Relaxed structures: Cmc21 Al4CO4(010) on P63/mmc WS2(0001)

1 cell of Al4CO4(010) on 6 of WS2(0001), with [100] along [1-100]; the film is strained by +4.7% and −4.3% in the plane and −0.1% along its normal. The learned potential PET-MAD placed the film on the substrate, for up to three pairs of terminations. DFT then relaxed up to 6 Å on each side of the interface, with the rest of the substrate held and the rest of the film rigid, and the same atoms of each slab alone.

The strained slab of Cmc21 Al4CO4(010) alone (40 Al, 10 C and 40 O atoms), relaxed in r2SCAN+rVV10:
90
Lattice="0 5.4861 0 -9.5022 0 0 0 0 34.56" pbc="T T F"
O -7.987 4.377 6.596
C -5.865 1.723 7.051
Al -6.966 0.261 7.334
Al -6.928 3.173 7.471
Al -9.226 4.467 7.995
O -8.548 0.544 8.263
Al -4.511 1.667 8.287
O -6.02 4.507 8.265
O -8.343 3.159 8.69
O -1.288 4.411 8.885
O -3.728 0.345 9.2
O -3.714 3.005 9.16
Al -8.783 1.711 9.501
Al -4.834 4.41 9.542
Al -2.085 0.188 9.973
Al -2.074 3.125 9.959
C -0.969 1.653 10.432
O -7.322 1.554 10.519
O -2.587 4.387 11.187
C -5.611 4.325 11.334
Al -6.769 2.857 11.65
Al -6.776 0.294 11.675
Al -0.031 1.592 12.15
Al -3.991 4.326 12.433
O -8.414 0.184 12.455
O -8.393 2.977 12.472
O -5.939 1.585 12.573
O -1.185 1.583 13.449
O -3.641 2.976 13.546
O -3.662 0.183 13.562
Al -8.742 4.329 13.585
Al -4.764 1.586 13.872
Al -2.033 0.308 14.37
Al -2.015 2.864 14.368
O -7.292 4.338 14.684
C -0.868 4.333 14.66
C -5.62 1.592 15.605
O -2.543 1.593 15.581
Al -6.767 0.124 15.9
Al -6.784 3.054 15.896
Al -0.013 4.33 16.394
O -8.393 0.234 16.719
Al -3.991 1.583 16.68
O -8.414 2.927 16.702
O -5.939 4.328 16.82
O -1.185 4.326 17.696
O -3.641 0.233 17.793
Al -8.742 1.586 17.831
O -3.662 2.926 17.809
Al -4.764 4.329 18.119
Al -2.015 0.121 18.614
Al -2.033 3.051 18.617
O -7.292 1.595 18.931
C -0.868 1.59 18.907
O -2.543 4.336 19.828
C -5.62 4.335 19.852
Al -6.784 0.31 20.143
Al -6.767 2.867 20.147
Al -0.013 1.587 20.641
O -8.414 0.184 20.949
Al -3.991 4.326 20.927
O -8.393 2.977 20.966
O -5.939 1.585 21.067
O -1.185 1.583 21.943
O -3.641 2.976 22.04
O -3.662 0.183 22.056
Al -8.742 4.329 22.078
Al -4.764 1.586 22.366
Al -2.022 0.299 22.848
Al -2.013 2.871 22.845
C -0.859 4.33 23.176
O -7.337 4.331 23.329
O -2.556 1.59 23.995
C -5.714 1.587 24.081
Al -6.828 0.12 24.544
Al -6.828 3.052 24.541
Al -4.027 1.581 25.012
Al -0.088 4.325 24.968
O -8.475 0.255 25.33
O -8.477 2.908 25.325
O -6.042 4.327 25.623
O -3.673 0.259 26.034
O -3.694 2.869 26.084
Al -9.249 1.582 26.236
O -1.255 4.317 26.265
Al -4.487 4.321 26.54
Al -2.182 0.125 27.125
Al -2.184 3.035 27.143
C -1.098 1.578 27.472
O -3.217 4.332 27.96
